Relaxed structures: Cmcm Pd3Te2(110) on P63mc AlN(10-10)

2 cells of Pd3Te2(110) on 7 of AlN(10-10), with [1-12] along [1-21-6]; the film is strained by +1.8% and +0.3% in the plane and −1.2% along its normal. The learned potential PET-MAD placed the film on the substrate, for up to three pairs of terminations. DFT then relaxed up to 6 Å on each side of the interface, with the rest of the substrate held and the rest of the film rigid, and the same atoms of each slab alone.

The interface (98 Al, 98 N, 48 Pd and 32 Te atoms), relaxed in r2SCAN+rVV10:
276
Lattice="3.1016 9.9436 0 -9.3047 4.9718 0 0 0 46.08" pbc="T T F"
N -3.103 3.088 7.034
N -0.002 3.088 7.034
N -6.205 8.06 7.034
N -3.103 8.06 7.034
N -0.002 8.06 7.034
N -6.205 13.031 7.034
N -3.103 13.031 7.034
Al -6.206 4.838 7.23
Al -3.104 4.838 7.23
Al -0.003 4.838 7.23
Al -6.206 9.81 7.23
Al -3.104 9.81 7.23
Al -0.003 9.81 7.23
Al -6.206 14.782 7.23
Al -4.653 2.504 7.8
Al -1.552 2.504 7.8
Al -7.755 7.476 7.8
Al -4.653 7.476 7.8
Al -1.552 7.476 7.8
Al 1.55 7.476 7.8
Al -4.653 12.448 7.8
N -7.756 5.576 7.863
N -4.655 5.576 7.863
N -1.553 5.576 7.863
N 1.548 5.576 7.863
N -4.655 10.548 7.863
N -1.553 10.548 7.863
N 1.548 10.548 7.863
N -4.653 3.065 9.673
N -1.552 3.065 9.673
Al -7.755 4.949 9.709
Al -4.653 4.949 9.709
Al -1.552 4.949 9.709
N -7.755 8.037 9.673
N -4.654 8.037 9.673
N -1.552 8.037 9.673
N 1.55 8.037 9.673
Al -7.755 9.921 9.709
Al -4.654 9.921 9.709
Al -1.552 9.921 9.709
Al 1.55 9.921 9.709
N -4.653 13.008 9.673
N -0.002 0.586 10.56
Al -3.103 2.49 10.556
Al -0.001 2.49 10.556
N -6.205 5.558 10.56
N -3.103 5.558 10.56
N -0.002 5.558 10.56
Al -6.204 7.461 10.556
Al -3.103 7.461 10.556
Al -0.001 7.461 10.556
N -6.205 10.53 10.56
N -3.103 10.53 10.56
N -0.002 10.53 10.56
Al -6.204 12.433 10.556
Al -3.103 12.433 10.556
N -3.102 3.066 12.354
N 0 3.066 12.354
Al -6.203 4.963 12.354
Al -3.102 4.963 12.354
Al 0 4.963 12.354
N -6.203 8.038 12.354
N -3.102 8.038 12.354
N 0 8.038 12.354
Al -6.203 9.935 12.354
Al -3.102 9.935 12.354
Al 0 9.935 12.354
N -6.203 13.01 12.354
N -3.102 13.01 12.354
Al -6.203 14.907 12.354
Al -1.551 2.478 13.25
N -7.754 5.552 13.25
N -4.652 5.552 13.25
N -1.551 5.552 13.25
N 1.551 5.552 13.25
Al -7.754 7.449 13.25
Al -4.652 7.449 13.25
Al -1.551 7.449 13.25
Al 1.551 7.449 13.25
N -4.652 10.524 13.25
N -1.551 10.524 13.25
N 1.551 10.524 13.25
Al -4.652 12.421 13.25
Al -1.551 12.421 13.25
N -4.652 3.066 15.04
N -1.551 3.066 15.04
Al -7.754 4.963 15.04
Al -4.652 4.963 15.04
Al -1.551 4.963 15.04
N -7.754 8.038 15.04
N -4.652 8.038 15.04
N -1.551 8.038 15.04
N 1.551 8.038 15.04
Al -7.754 9.935 15.04
Al -4.652 9.935 15.04
Al -1.551 9.935 15.04
Al 1.551 9.935 15.04
N -4.652 13.01 15.04
N 0 0.58 15.936
Al -3.102 2.478 15.936
Al 0 2.478 15.936
N -6.203 5.552 15.936
N -3.102 5.552 15.936
N 0 5.552 15.936
Al -6.203 7.449 15.936
Al -3.102 7.449 15.936
Al 0 7.449 15.936
N -6.203 10.524 15.936
N -3.102 10.524 15.936
N 0 10.524 15.936
Al -6.203 12.421 15.936
Al -3.102 12.421 15.936
N -3.102 3.066 17.726
N 0 3.066 17.726
Al -6.203 4.963 17.726
Al -3.102 4.963 17.726
Al 0 4.963 17.726
N -6.203 8.038 17.726
N -3.102 8.038 17.726
N 0 8.038 17.726
Al -6.203 9.935 17.726
Al -3.102 9.935 17.726
Al 0 9.935 17.726
N -6.203 13.01 17.726
N -3.102 13.01 17.726
Al -6.203 14.907 17.726
Al -1.551 2.478 18.622
N -7.754 5.552 18.622
N -4.652 5.552 18.622
N -1.551 5.552 18.622
N 1.551 5.552 18.622
Al -7.754 7.449 18.622
Al -4.652 7.449 18.622
Al -1.551 7.449 18.622
Al 1.551 7.449 18.622
N -4.652 10.524 18.622
N -1.551 10.524 18.622
N 1.551 10.524 18.622
Al -4.652 12.421 18.622
Al -1.551 12.421 18.622
N -4.649 3.063 20.416
N -1.557 3.062 20.411
Al -7.763 4.962 20.419
Al -4.647 4.963 20.417
Al -1.551 4.966 20.418
Al 1.55 4.971 20.408
N -7.745 8.041 20.404
N -4.64 8.04 20.411
N -1.554 8.039 20.423
N 1.545 8.039 20.425
Al -4.65 9.936 20.406
Al -1.546 9.935 20.414
Al 1.541 9.936 20.426
N -4.665 13.007 20.421
N -0.01 0.563 21.327
Al -3.103 2.469 21.313
Al 0.004 2.458 21.268
N -3.1 5.548 21.323
N -6.204 5.553 21.287
N 0.005 5.563 21.289
Al -6.191 7.435 21.273
Al -3.099 7.437 21.313
Al -0.005 7.451 21.317
N -6.195 10.535 21.296
N -3.103 10.52 21.301
N -0.01 10.519 21.328
Al -6.217 12.431 21.326
Al -3.104 12.415 21.283
N 0.009 3.087 23.024
N -3.086 3.086 23.123
Al -6.218 4.985 23.098
Al -3.081 4.964 23.149
Al 0.007 4.967 23.086
N -6.157 8.047 23.064
N -3.112 8.043 23.135
N -0.013 8.053 23.132
Al -6.214 9.924 23.071
Al -3.059 9.933 23.091
N -3.116 13.045 23.057
Al -0.025 9.951 23.163
Al 3.07 9.95 23.173
N -6.241 13.02 23.174
Al -1.517 2.448 23.896
N 1.57 5.54 23.918
N -7.757 5.63 23.893
N -1.522 5.577 23.919
Al -7.737 7.483 23.888
N -4.643 10.573 23.892
N -1.579 10.615 23.947
Al -4.638 12.476 23.94
Al -4.669 2.533 23.956
N -4.662 5.516 23.95
Al -4.662 7.357 23.969
Al -1.548 7.412 23.997
Al 1.504 7.386 24.029
N 1.514 10.561 23.972
Pd -7.477 9.328 25.805
Pd -5.026 4.548 25.904
Te -4.553 10.122 25.938
Pd -0.863 5.463 26.022
Pd -7.499 5.896 26.016
Pd 0.78 10.389 26.059
Pd -1.917 11.211 26.108
Te -0.309 2.803 26.283
Pd -2.251 8.29 26.307
Pd -4.244 12.878 26.343
Pd -5.148 7.64 26.422
Pd 0.66 7.748 26.459
Pd -2.887 3.136 26.922
Te -6.406 14.086 27.105
Te -3.121 6.011 27.198
Pd -6.33 11.386 27.441
Te -5.35 3.068 28.146
Te 0.603 5.629 28.223
Te -0.74 9.525 28.202
Te -6.897 6.79 28.401
Te -1.711 2.472 29.248
Pd -2.871 7.87 29.275
Te -4.767 9.981 29.282
Pd -4.824 12.739 29.437
Pd -9.063 5.471 29.502
Pd -1.803 5.166 29.573
Pd 0.687 3.433 29.912
Pd -2.412 10.908 30.006
Pd -0.073 7.53 30.052
Pd -6.218 4.946 30.19
Pd -3.878 3.233 30.681
Pd -5.839 7.957 30.683
Pd 0.364 10.443 30.683
Pd -6.98 10.69 30.681
Te -3.896 5.97 30.934
Te 2.307 8.456 30.934
Te -0.222 5.276 31.905
Te -7.978 6.514 31.904
Te -1.775 8.999 31.904
Te -3.324 12.734 31.905
Te -2.75 2.088 32.871
Te -5.852 9.545 32.871
Pd -2.768 4.827 33.123
Pd -3.907 7.555 33.121
Pd 2.296 10.041 33.121
Pd -5.869 12.285 33.123
Pd -0.367 3.031 33.61
Pd -3.469 10.489 33.61
Pd -7.339 4.605 33.866
Pd -1.136 7.091 33.866
Pd -4.916 2.809 34.389
Pd 1.287 5.295 34.389
Pd -6.899 7.546 34.39
Pd -0.696 10.032 34.39
Te -4.951 5.56 34.696
Te 1.252 8.046 34.696
Te 0.274 1.086 35.508
Te -1.299 4.872 35.507
Te -2.828 8.544 35.508
Te -4.401 12.33 35.507
Te -6.798 9.17 36.609
Te -0.595 11.656 36.609
Pd -3.777 4.462 36.982
Pd -4.897 7.15 36.979
Pd 1.306 9.636 36.979
Pd -6.878 11.919 36.982
Pd -1.256 2.667 37.247
Pd -4.358 10.125 37.247
Pd -2.054 6.708 37.605
Pd -5.156 14.166 37.605
Pd 0.295 5.054 37.782
Pd -7.765 7.03 37.793
Pd -1.562 9.516 37.793
Pd -2.806 12.512 37.782
Te -5.882 5.184 38.568
Te 0.321 7.67 38.568
Te -0.49 0.878 39.069
Te -1.986 4.474 39.062
Te -3.591 8.336 39.069
Te -5.088 11.932 39.062

The strained slab of Cmcm Pd3Te2(110) alone (48 Pd and 32 Te atoms), relaxed in r2SCAN+rVV10:
80
Lattice="3.1016 9.9436 0 -9.3047 4.9718 0 0 0 26.88" pbc="T T F"
Te -0.839 2.846 6.629
Te -3.941 10.304 6.629
Pd -0.888 5.366 7.524
Pd -8.388 5.984 7.506
Pd -2.185 8.47 7.505
Pd -3.99 12.824 7.524
Pd -7.861 8.74 7.755
Pd -1.657 11.226 7.755
Pd -5.595 5.3 7.936
Pd 0.608 7.786 7.936
Pd -3.011 3.514 8.244
Pd -5.015 8.311 8.216
Pd 1.188 10.797 8.216
Pd -6.113 10.972 8.244
Te -3.175 6.248 8.333
Te -6.277 13.706 8.333
Te -5.41 3.175 9.5
Te 0.793 5.661 9.5
Te -6.973 6.926 9.483
Te -0.77 9.412 9.483
Te -1.74 2.473 10.381
Te -4.842 9.931 10.381
Pd -1.814 5.228 10.606
Pd -9.129 5.435 10.589
Pd -2.926 7.921 10.589
Pd -4.916 12.686 10.606
Pd 0.628 3.421 11.161
Pd -2.474 10.879 11.161
Pd -6.297 5.015 11.38
Pd -0.094 7.501 11.38
Pd -3.911 3.208 11.876
Pd -5.872 7.932 11.878
Pd 0.331 10.418 11.878
Pd -7.013 10.666 11.876
Te -3.929 5.945 12.128
Te 2.275 8.431 12.128
Te -0.255 5.252 13.099
Te -8.011 6.489 13.098
Te -1.808 8.975 13.098
Te -3.357 12.709 13.099
Te -2.783 2.063 14.066
Te -5.885 9.521 14.066
Pd -2.8 4.803 14.318
Pd -3.94 7.531 14.316
Pd 2.263 10.017 14.316
Pd -5.902 12.26 14.318
Pd -0.4 3.006 14.805
Pd -3.502 10.464 14.805
Pd -7.372 4.58 15.06
Pd -1.169 7.066 15.06
Pd -4.949 2.784 15.584
Pd 1.254 5.27 15.584
Pd -6.932 7.521 15.585
Pd -0.729 10.007 15.585
Te -4.984 5.535 15.89
Te 1.219 8.021 15.89
Te 0.241 1.061 16.703
Te -1.332 4.847 16.701
Te -2.86 8.519 16.703
Te -4.434 12.305 16.701
Te -6.831 9.145 17.804
Te -0.628 11.631 17.804
Pd -3.81 4.437 18.176
Pd -4.93 7.125 18.174
Pd 1.273 9.611 18.174
Pd -6.911 11.895 18.176
Pd -1.289 2.643 18.441
Pd -4.391 10.1 18.441
Pd -2.087 6.683 18.799
Pd -5.189 14.141 18.799
Pd 0.262 5.029 18.976
Pd -7.798 7.005 18.988
Pd -1.595 9.491 18.988
Pd -2.839 12.487 18.976
Te -5.915 5.159 19.762
Te 0.289 7.645 19.762
Te -0.523 0.853 20.263
Te -2.019 4.45 20.257
Te -3.624 8.311 20.263
Te -5.121 11.907 20.257

The interface (98 Al, 98 N, 48 Pd and 32 Te atoms), relaxed in r2SCAN+rVV10:
276
Lattice="3.1016 9.9436 0 -9.3047 4.9718 0 0 0 46.08" pbc="T T F"
N -3.103 3.088 6.82
N -0.002 3.088 6.82
N -6.205 8.06 6.82
N -3.103 8.06 6.82
N -0.002 8.06 6.82
N -6.205 13.031 6.82
N -3.103 13.031 6.82
Al -6.206 4.838 7.016
Al -3.104 4.838 7.016
Al -0.003 4.838 7.016
Al -6.206 9.81 7.016
Al -3.104 9.81 7.016
Al -0.003 9.81 7.016
Al -6.206 14.782 7.016
Al -4.653 2.504 7.586
Al -1.552 2.504 7.586
N -7.756 5.576 7.649
N -4.655 5.576 7.649
N -1.553 5.576 7.649
N 1.548 5.576 7.649
Al -7.755 7.476 7.586
Al -4.653 7.476 7.586
Al -1.552 7.476 7.586
Al 1.55 7.476 7.586
N -4.655 10.548 7.649
N -1.553 10.548 7.649
N 1.548 10.548 7.649
Al -4.653 12.448 7.586
N -4.653 3.065 9.459
N -1.552 3.065 9.459
Al -7.755 4.949 9.495
Al -4.653 4.949 9.495
Al -1.552 4.949 9.495
N -7.755 8.037 9.459
N -4.654 8.037 9.459
N -1.552 8.037 9.459
N 1.55 8.037 9.459
Al -7.755 9.921 9.495
Al -4.654 9.921 9.495
Al -1.552 9.921 9.495
Al 1.55 9.921 9.495
N -4.653 13.008 9.459
N -0.002 0.586 10.345
Al -3.103 2.49 10.342
Al -0.001 2.49 10.342
N -6.205 5.558 10.345
N -3.103 5.558 10.345
N -0.002 5.558 10.345
Al -6.204 7.461 10.342
Al -3.103 7.461 10.342
Al -0.001 7.461 10.342
N -6.205 10.53 10.345
N -3.103 10.53 10.345
N -0.002 10.53 10.345
Al -6.204 12.433 10.342
Al -3.103 12.433 10.342
N -3.102 3.066 12.14
N 0 3.066 12.14
Al -6.203 4.963 12.14
Al -3.102 4.963 12.14
Al 0 4.963 12.14
N -6.203 8.038 12.14
N -3.102 8.038 12.14
N 0 8.038 12.14
Al -6.203 9.935 12.14
Al -3.102 9.935 12.14
Al 0 9.935 12.14
N -6.203 13.01 12.14
N -3.102 13.01 12.14
Al -6.203 14.907 12.14
Al -1.551 2.478 13.035
N -7.754 5.552 13.035
N -4.652 5.552 13.035
N -1.551 5.552 13.035
N 1.551 5.552 13.035
Al -7.754 7.449 13.035
Al -4.652 7.449 13.035
Al -1.551 7.449 13.035
Al 1.551 7.449 13.035
N -4.652 10.524 13.035
N -1.551 10.524 13.035
N 1.551 10.524 13.035
Al -4.652 12.421 13.035
Al -1.551 12.421 13.035
N -4.652 3.066 14.826
N -1.551 3.066 14.826
Al -7.754 4.963 14.826
Al -4.652 4.963 14.826
Al -1.551 4.963 14.826
N -7.754 8.038 14.826
N -4.652 8.038 14.826
N -1.551 8.038 14.826
N 1.551 8.038 14.826
Al -7.754 9.935 14.826
Al -4.652 9.935 14.826
Al -1.551 9.935 14.826
Al 1.551 9.935 14.826
N -4.652 13.01 14.826
N 0 0.58 15.721
Al -3.102 2.478 15.721
Al 0 2.478 15.721
N -6.203 5.552 15.721
N -3.102 5.552 15.721
N 0 5.552 15.721
Al -6.203 7.449 15.721
Al -3.102 7.449 15.721
Al 0 7.449 15.721
N -6.203 10.524 15.721
N -3.102 10.524 15.721
N 0 10.524 15.721
Al -6.203 12.421 15.721
Al -3.102 12.421 15.721
N -3.102 3.066 17.512
N 0 3.066 17.512
Al -6.203 4.963 17.512
Al -3.102 4.963 17.512
Al 0 4.963 17.512
N -6.203 8.038 17.512
N -3.102 8.038 17.512
N 0 8.038 17.512
Al -6.203 9.935 17.512
Al -3.102 9.935 17.512
Al 0 9.935 17.512
N -6.203 13.01 17.512
N -3.102 13.01 17.512
Al -6.203 14.907 17.512
Al -1.551 2.478 18.407
N -7.754 5.552 18.407
N -4.652 5.552 18.407
N -1.551 5.552 18.407
N 1.551 5.552 18.407
Al -7.754 7.449 18.407
Al -4.652 7.449 18.407
Al -1.551 7.449 18.407
Al 1.551 7.449 18.407
N -4.652 10.524 18.407
N -1.551 10.524 18.407
N 1.551 10.524 18.407
Al -4.652 12.421 18.407
Al -1.551 12.421 18.407
N -4.662 3.065 20.211
N -1.55 3.063 20.208
Al -7.755 4.968 20.202
Al -4.662 4.962 20.177
Al -1.528 4.964 20.177
N -7.761 8.037 20.21
N -4.659 8.047 20.2
N -1.556 8.044 20.198
N 1.56 8.045 20.192
Al -7.746 9.939 20.208
Al -4.652 9.946 20.218
Al -1.554 9.941 20.211
Al 1.56 9.943 20.211
N -4.642 13.013 20.205
N -3.099 5.571 20.984
N 0.022 0.592 21.128
Al -3.104 2.455 21.083
Al -0.007 2.488 21.118
N 0.009 5.543 21.09
N -6.204 5.555 21.102
Al 0.003 7.439 21.062
Al -6.206 7.458 21.083
Al -3.109 7.464 21.083
N -6.203 10.53 21.114
N -3.103 10.522 21.134
N 0.004 10.523 21.085
Al -6.2 12.419 21.075
Al -3.103 12.406 21.107
Al -3.034 4.951 22.715
N -0.008 8.072 22.83
N -3.113 3.073 22.875
N -0.033 3.086 22.948
Al -9.299 4.98 22.939
Al -6.171 4.951 22.881
Al -0.022 4.994 22.943
N -6.212 8.076 22.872
N -3.122 8.073 22.908
Al 0 9.957 22.904
N -6.18 13.039 22.864
N -3.126 13.023 22.947
Al -6.217 9.973 22.955
Al -3.107 9.951 22.986
N -4.563 5.597 23.564
N -1.603 5.596 23.614
Al -1.55 7.402 23.645
N 1.524 5.639 23.743
Al -4.677 7.485 23.747
Al 1.535 7.489 23.689
N 1.564 10.546 23.73
N -1.534 10.57 23.738
Al -4.684 12.326 23.73
Al -1.593 2.445 23.814
N -7.688 5.641 23.791
Al -7.751 7.556 23.757
N -4.67 10.505 23.819
Al -1.546 12.396 23.779
Te -3.639 5.193 25.515
Pd 1.348 9.338 25.582
Te -7.284 5.636 25.891
Pd -1.009 10.671 25.898
Pd 1.378 6.065 25.955
Pd -7.549 8.239 26.144
Pd -5.203 10.004 26.079
Te -5.882 12.855 26.145
Pd -2.414 2.917 26.213
Pd -5.237 3.322 26.191
Pd -5.098 7.169 26.239
Te -0.972 7.998 26.167
Pd -0.266 1.419 27.163
Te -0.382 4.171 27.305
Te -3.164 11.194 27.39
Pd -3.226 8.616 27.522
Pd -2.248 6.064 27.667
Te 0.397 10.921 28.242
Te 1.357 7.026 28.548
Te -5.899 8.597 28.511
Pd -5.367 11.915 28.571
Te -4.458 4.685 28.722
Te -8.482 5.261 29.415
Pd 0.817 3.001 29.614
Te -2.151 7.76 29.74
Pd -0.36 5.603 29.835
Pd -2.252 10.507 29.83
Pd -3.386 13.229 29.892
Pd -6.12 6.26 30.176
Pd 0.196 8.826 30.182
Pd -3.617 2.707 30.318
Pd -6.869 10.259 30.47
Pd -1.324 0.97 30.985
Pd -3.284 5.695 30.988
Pd -4.425 8.428 30.985
Pd -6.386 13.152 30.988
Te -1.341 3.708 31.238
Te -4.442 11.165 31.238
Te -5.423 4.251 32.208
Te 0.78 6.737 32.208
Te -6.972 7.986 32.209
Te -0.769 10.472 32.209
Te -3.297 7.283 33.176
Te 2.906 9.769 33.176
Pd -0.213 2.565 33.428
Pd -1.353 5.293 33.426
Pd -3.314 10.023 33.428
Pd -4.454 12.751 33.426
Pd -7.117 5.74 33.914
Pd -0.914 8.226 33.914
Pd 1.452 4.863 34.124
Pd -1.65 12.321 34.124
Pd -4.335 5.312 34.705
Pd 1.868 7.798 34.705
Pd -5.426 8.016 34.693
Pd 0.777 10.502 34.693
Te -2.38 3.295 34.952
Te -5.482 10.753 34.952
Te -8.009 7.62 35.736
Te -1.806 10.106 35.736
Te -6.493 3.783 35.894
Te -0.289 6.269 35.894
Te -4.124 6.996 36.926
Te 2.079 9.482 36.926
Pd -2.313 4.948 37.117
Pd -5.415 12.405 37.117
Pd -1.194 2.312 37.209
Pd -4.296 9.77 37.209
Pd -7.888 5.441 37.465
Pd -1.685 7.927 37.465
Pd 0.532 4.513 37.765
Pd -2.569 11.971 37.765
Pd -5.114 4.823 37.864
Pd 1.089 7.309 37.864
Pd -6.386 7.859 37.963
Pd -0.183 10.345 37.963
Te -3.358 3.018 38.771
Te -6.459 10.475 38.771
Te 0.655 2.295 39.259
Te -2.446 9.752 39.259

The strained slab of Cmcm Pd3Te2(110) alone (48 Pd and 32 Te atoms), relaxed in r2SCAN+rVV10:
80
Lattice="3.1016 9.9436 0 -9.3047 4.9718 0 0 0 28" pbc="T T F"
Te -3.69 4.923 6.964
Te -6.79 12.38 6.963
Te -7.546 5.695 7.457
Te -1.341 8.178 7.457
Pd 0.485 6.295 8.249
Pd -5.72 3.813 8.251
Pd -7.562 8.182 8.381
Pd -1.359 10.663 8.384
Pd -5.189 6.579 8.473
Pd 1.015 9.062 8.474
Pd -2.926 3.128 8.768
Pd -6.025 10.585 8.766
Pd -2.383 6.189 8.982
Pd -5.484 13.647 8.982
Pd -0.374 1.387 9.114
Pd -3.477 8.844 9.114
Te -0.518 4.095 9.273
Te -3.618 11.553 9.272
Te -5.86 8.416 10.354
Te 0.345 10.901 10.354
Te -4.415 4.739 10.517
Te 1.788 7.223 10.516
Te -8.418 5.23 11.257
Te -2.215 7.716 11.257
Pd 0.824 3.027 11.509
Pd -0.319 5.71 11.498
Pd -2.278 10.486 11.509
Pd -3.421 13.168 11.497
Pd -6.081 6.215 12.106
Pd 0.123 8.701 12.105
Pd -3.681 2.793 12.307
Pd -6.783 10.251 12.309
Pd -1.29 1.004 12.787
Pd -3.251 5.728 12.79
Pd -4.392 8.461 12.787
Pd -6.352 13.186 12.79
Te -1.308 3.741 13.04
Te -4.409 11.198 13.04
Te -5.39 4.284 14.01
Te 0.813 6.77 14.01
Te -6.939 8.019 14.011
Te -0.736 10.505 14.011
Te -3.264 7.316 14.978
Te 2.939 9.802 14.978
Pd -0.179 2.598 15.23
Pd -1.319 5.326 15.228
Pd -3.281 10.056 15.23
Pd -4.421 12.784 15.228
Pd -7.084 5.773 15.716
Pd -0.881 8.259 15.716
Pd 1.485 4.896 15.927
Pd -1.617 12.354 15.927
Pd -4.302 5.345 16.508
Pd 1.901 7.831 16.508
Pd -5.393 8.049 16.495
Pd 0.81 10.535 16.495
Te -2.347 3.329 16.754
Te -5.448 10.786 16.754
Te -7.976 7.653 17.538
Te -1.773 10.139 17.538
Te -6.459 3.816 17.696
Te -0.256 6.302 17.696
Te -4.091 7.029 18.728
Te 2.112 9.515 18.728
Pd -2.28 4.981 18.919
Pd -5.382 12.438 18.919
Pd -1.161 2.345 19.011
Pd -4.263 9.803 19.011
Pd -7.855 5.474 19.267
Pd -1.652 7.96 19.267
Pd 0.565 4.546 19.567
Pd -2.536 12.004 19.567
Pd -5.081 4.856 19.667
Pd 1.122 7.342 19.667
Pd -6.353 7.892 19.765
Pd -0.15 10.378 19.765
Te -3.325 3.051 20.573
Te -6.426 10.508 20.573
Te 0.688 2.328 21.061
Te -2.413 9.785 21.061
